Relaxed structures: Fd-3m Ag2MoO4(110) on Pm-3m SrTiO3(110)

1 cell of Ag2MoO4(110) on 3 of SrTiO3(110), with [1-10] along [1-11]; the film is strained by +3.4% and +3.4% in the plane and −4.2% along its normal. The learned potential PET-MAD placed the film on the substrate, for up to three pairs of terminations. DFT then relaxed up to 6 Å on each side of the interface, with the rest of the substrate held and the rest of the film rigid, and the same atoms of each slab alone.

The interface (24 Ag, 12 Mo, 111 O, 21 Sr and 21 Ti atoms), relaxed in r2SCAN+rVV10:
189
Lattice="3.902 5.5182 0 -7.804 5.5182 0 0 0 51.2" pbc="T T F"
O -5.85 4.438 6.613
O -1.948 4.438 6.613
O 1.954 4.438 6.613
O 0.002 2.602 7.518
O -3.9 8.12 7.518
O 0.002 8.12 7.518
Ti -1.95 3.034 7.641
Ti 1.952 3.034 7.641
Ti -1.95 8.552 7.641
Sr 0.002 0.075 7.695
Sr -3.901 5.593 7.695
Sr 0.001 5.593 7.695
O -5.852 6.721 8.931
O -1.95 6.721 8.931
O 1.952 6.721 8.931
O -1.952 3.964 9.191
O 1.951 3.964 9.191
O -1.952 9.482 9.191
O -3.902 5.501 10.427
O 0 5.502 10.427
Ti -5.851 5.583 10.419
Ti -1.949 5.583 10.419
Ti 1.953 5.583 10.419
O -3.902 11.02 10.427
Sr -3.901 2.793 10.465
Sr 0.001 2.793 10.465
Sr -3.901 8.312 10.465
O -1.951 1.38 11.811
O -5.853 4.139 11.811
O -1.951 4.139 11.811
O 1.951 4.139 11.811
O -5.853 6.898 11.811
O -1.951 6.898 11.811
Sr 0 0 13.191
O -3.902 2.759 13.191
Ti -1.951 2.759 13.191
O 0 2.759 13.191
Ti 1.951 2.759 13.191
Sr -3.902 5.518 13.191
Sr 0 5.518 13.191
O -3.902 8.277 13.191
Ti -1.951 8.277 13.191
O -1.951 1.38 14.57
O -5.853 4.139 14.57
O -1.951 4.139 14.57
O 1.951 4.139 14.57
O -5.853 6.898 14.57
O -1.951 6.898 14.57
O 0 0 15.95
Sr -3.902 2.759 15.95
Sr 0 2.759 15.95
Ti -5.853 5.518 15.95
O -3.902 5.518 15.95
Ti -1.951 5.518 15.95
O 0 5.518 15.95
Ti 1.951 5.518 15.95
Sr -3.902 8.277 15.95
O -1.951 1.38 17.33
O -5.853 4.139 17.33
O -1.951 4.139 17.33
O 1.951 4.139 17.33
O -5.853 6.898 17.33
O -1.951 6.898 17.33
Sr 0 0 18.709
O -3.902 2.759 18.709
Ti -1.951 2.759 18.709
O 0 2.759 18.709
Ti 1.951 2.759 18.709
Sr -3.902 5.518 18.709
Sr 0 5.518 18.709
O -3.902 8.277 18.709
Ti -1.951 8.277 18.709
O -5.831 4.127 20.069
O 1.946 4.105 20.074
O -1.957 4.152 20.056
O -5.835 6.885 20.085
O 1.932 6.887 20.089
O -1.944 6.909 20.16
Sr -3.883 2.745 21.445
Ti -5.877 5.58 21.428
Sr -3.945 8.295 21.441
O -3.883 10.995 21.402
Sr -0.012 2.785 21.494
O -3.909 5.505 21.48
Ti -1.978 5.508 21.489
O 0.004 5.455 21.506
Ti 1.939 5.556 21.479
O -2.022 3.983 22.724
O 2.069 4.07 22.82
O 2.011 6.798 22.844
O -1.967 9.553 22.805
O -5.891 6.796 22.873
O -1.941 6.673 23.04
Sr -0.021 0.126 24.117
O 0.027 2.87 24.135
Ti -1.982 8.331 24.125
Sr -4.034 5.516 24.183
Sr 0.024 5.49 24.218
O -3.862 8.056 24.246
O 0.005 8.067 24.199
Ti -2.003 2.934 24.289
Ti 1.934 2.921 24.297
O -2.113 4.378 25.346
O -1.695 1.327 25.567
O 2.14 4.193 25.558
O -1.834 9.443 25.585
O -6.057 6.818 25.683
Ag -3.68 9.56 26.847
O 0.037 5.427 26.903
Mo 1.617 6.134 27.13
Ag -4.506 3.267 27.257
Ag -2.269 5.271 27.392
Mo -5.679 6.96 27.446
O -3.914 7.227 27.552
O -2.651 2.124 27.964
O -5.98 5.427 28.201
O 1.152 2.635 28.328
O 2.733 5.298 28.266
Ag -1.134 3.184 29.119
O -1.245 6.969 29.147
O -3.491 4.486 29.206
Ag -3.099 8.441 29.29
Ag -0.409 0.335 30.388
Ag 1.736 3.211 30.431
O -0.384 4.626 30.621
Mo -4.436 5.032 30.588
Mo -0.438 6.418 30.615
O -4.476 6.805 30.615
O -6.108 4.376 30.703
O 1.22 7.015 30.713
O -3.564 4.432 32.017
O -1.376 7.021 32.013
Ag -1.492 2.965 32.121
Ag -3.443 8.486 32.121
O 0.576 1.499 32.23
O 2.294 4.423 32.233
O -0.238 4.386 33.683
O -6.418 4.678 33.687
Mo 1.438 5.001 33.686
Ag -2.465 5.721 33.686
Mo -6.373 6.447 33.688
O 1.482 6.77 33.684
O -4.696 7.063 33.689
Ag -0.514 8.481 33.687
O 0.575 1.503 35.142
O 2.289 4.432 35.146
Ag -1.492 2.968 35.25
Ag -3.443 8.484 35.25
O -3.559 4.423 35.362
O -1.375 7.017 35.359
Ag 1.437 2.963 36.816
O -6.091 4.386 36.813
O -0.565 4.678 36.816
Mo -4.415 5.002 36.815
Ag 3.388 5.721 36.815
Mo -0.52 6.447 36.817
O -4.371 6.77 36.813
O 1.157 7.063 36.818
O -3.564 4.432 38.275
O -1.376 7.021 38.271
Ag -1.492 2.965 38.379
Ag -3.443 8.486 38.379
O 0.576 1.499 38.489
O 2.294 4.423 38.491
O -0.301 4.451 39.741
O -6.301 4.634 39.849
Mo 1.368 5.059 39.879
Mo -6.367 6.394 39.914
O 1.478 6.84 39.858
O -4.704 7.071 40.034
Ag -2.38 5.766 40.06
Ag -0.625 8.274 40.092
O 0.478 1.33 41.336
Ag -1.388 2.903 41.316
O 2.083 4.399 41.347
O -3.522 4.3 41.544
Ag -3.322 8.142 41.502
O -0.482 6.322 41.858
O -2.289 9.622 42.85
Ag 1.762 2.627 42.976
Mo -4.515 4.758 42.982
Ag 3.609 5.201 43.069
O -4.58 6.523 43.114
O -0.17 3.765 43.32
Mo 0.018 5.59 43.391
O 1.732 6.043 43.839
Ag -2.054 2.7 44.058
O -3.731 4.098 44.384
O -1.033 6.182 44.58

The strained slab of Fd-3m Ag2MoO4(110) alone (24 Ag, 12 Mo and 48 O atoms), relaxed in r2SCAN+rVV10:
84
Lattice="3.902 5.5182 0 -7.804 5.5182 0 0 0 32" pbc="T T F"
O -6.344 7.02 6.677
O 2.491 4.739 6.864
Ag -3.399 9.179 7.183
O -5.283 4.48 7.441
Mo -5.463 6.242 7.899
O -3.814 7.048 8.016
Ag -3.853 2.974 8.186
O -0.065 4.745 8.156
Mo 1.629 5.248 8.282
Ag -2.087 5.578 8.289
O 1.711 7.046 8.451
O -6.368 6.449 9.409
O 2.383 4.433 9.702
Ag -1.206 3.044 9.791
O -3.603 4.653 9.921
O -1.236 7.213 9.925
Ag -3.348 8.465 9.941
Ag -0.386 0.4 11.17
Ag 1.399 2.892 11.203
O -0.562 4.672 11.22
Mo -0.483 6.464 11.346
O -6.116 4.398 11.404
Mo -4.474 5.105 11.387
O 1.199 7.002 11.427
O -4.466 6.876 11.513
O -3.564 4.455 12.775
O -1.376 7.044 12.771
Ag -1.492 2.988 12.88
Ag -3.443 8.509 12.879
O 0.576 1.522 12.989
O 2.294 4.446 12.991
O -0.238 4.409 14.442
O -6.418 4.701 14.446
Mo 1.438 5.024 14.445
Ag -2.465 5.743 14.444
Mo -6.373 6.47 14.446
O 1.482 6.793 14.442
O -4.696 7.086 14.447
Ag -0.514 8.504 14.445
O 0.575 1.526 15.9
O 2.289 4.455 15.904
Ag -1.492 2.991 16.009
Ag -3.443 8.507 16.009
O -3.559 4.446 16.12
O -1.375 7.04 16.118
Ag 1.437 2.986 17.575
O -6.091 4.409 17.571
O -0.565 4.701 17.575
Mo -4.415 5.024 17.574
Ag 3.388 5.743 17.574
Mo -0.52 6.469 17.575
O -4.371 6.793 17.571
O 1.157 7.086 17.576
O -3.564 4.455 19.034
O -1.376 7.044 19.029
Ag -1.492 2.988 19.138
Ag -3.443 8.509 19.138
O 0.576 1.522 19.247
O 2.294 4.446 19.25
O -0.301 4.474 20.5
O -6.301 4.657 20.607
Mo 1.368 5.082 20.637
O 1.478 6.863 20.617
Mo -6.367 6.417 20.673
Ag -2.38 5.789 20.819
O -4.704 7.094 20.793
Ag -0.625 8.296 20.851
O 0.478 1.353 22.094
Ag -1.388 2.926 22.074
O 2.083 4.421 22.105
O -3.522 4.323 22.303
Ag -3.322 8.165 22.26
O -0.483 6.345 22.616
O -2.29 9.645 23.609
Ag 1.762 2.65 23.734
Mo -4.515 4.781 23.741
Ag 3.609 5.224 23.828
O -4.58 6.546 23.873
O -0.17 3.788 24.078
Mo 0.018 5.613 24.149
O 1.732 6.066 24.598
Ag -2.054 2.723 24.817
O -3.731 4.121 25.142
O -1.033 6.205 25.339
